Relaxed structures: SnS on WSe2

In the stack, the two sheets are strained by up to about 3% to share a cell.

The stack (S20Se36Sn20W18), relaxed in r2SCAN+rVV10:
94
Lattice="11.8421 0 0 -1.7153 14.4699 0 0 0 23.7004" pbc="T T F"
Se 5.017 0.271 7.003
Se 8.207 1.071 7.017
Se 11.392 1.866 7.005
Se 2.753 2.677 6.996
Se 5.946 3.481 7.01
Se 9.138 4.282 7.001
Se 0.496 5.091 6.995
Se 3.686 5.89 7.005
Se 6.884 6.7 6.997
Se 10.084 7.507 6.999
Se 1.429 8.304 7.008
Se 4.627 9.112 6.998
Se 7.828 9.923 7.002
Se -0.829 10.717 7.015
Se 2.366 11.52 7.004
Se 5.565 12.335 7.004
Se 8.752 13.129 7.018
Se 0.099 13.925 7.006
W 11.838 0.001 8.677
W 3.184 0.801 8.658
W 6.382 1.612 8.678
W 9.575 2.417 8.676
W 0.922 3.212 8.653
W 4.12 4.02 8.67
W 7.315 4.829 8.666
W 10.51 5.628 8.655
W 1.864 6.431 8.67
W 5.058 7.237 8.66
W 8.258 8.047 8.658
W -0.391 8.844 8.676
W 2.803 9.646 8.666
W 6.001 10.46 8.66
W 9.192 11.259 8.681
W 0.545 12.057 8.674
W 3.737 12.867 8.663
W 6.93 13.672 8.683
Se 5.002 0.267 10.326
Se 11.402 1.878 10.34
Se 2.741 2.671 10.315
Se 5.944 3.489 10.343
Se 9.139 4.298 10.331
Se 0.489 5.078 10.315
Se 3.688 5.893 10.338
Se 6.886 6.711 10.317
Se 10.078 7.493 10.325
Se 1.435 8.302 10.342
Se 4.636 9.114 10.315
Se 7.82 9.912 10.334
Se -0.822 10.716 10.347
Se 2.377 11.518 10.328
Se 5.556 12.326 10.334
Se 0.11 13.93 10.34
Se 8.206 1.078 10.35
Se 8.757 13.131 10.351
Sn 0.144 0.047 13.737
Sn 9.286 2.924 13.75
Sn 9.774 8.738 13.743
Sn 7.062 11.618 13.741
Sn 6.088 0.05 13.758
Sn 3.384 2.963 13.77
Sn 6.569 5.816 13.776
Sn 0.666 5.862 13.765
Sn 3.841 8.727 13.778
Sn 1.121 11.63 13.756
S 3.44 0.298 14.123
S 9.349 0.277 14.14
S 0.732 3.2 14.118
S 9.854 6.08 14.122
S 7.127 8.961 14.129
S 4.418 11.858 14.129
S 10.327 11.87 14.146
S 6.648 3.166 14.158
S 3.927 6.075 14.166
S 1.2 8.982 14.159
S 0.475 0.298 16.28
S 6.393 0.287 16.306
S 3.686 3.189 16.32
S 9.612 3.187 16.29
S 0.971 6.085 16.315
S 6.897 6.078 16.312
S 4.18 8.975 16.315
S 10.097 8.977 16.29
S 1.465 11.875 16.295
S 7.381 11.864 16.289
Sn 9.029 0.04 16.69
Sn 3.112 0.052 16.675
Sn 0.403 2.944 16.672
Sn 6.32 2.936 16.703
Sn 3.61 5.835 16.71
Sn 9.535 5.835 16.676
Sn 0.889 8.729 16.704
Sn 6.821 8.729 16.684
Sn 4.101 11.624 16.683
Sn 10.016 11.62 16.692
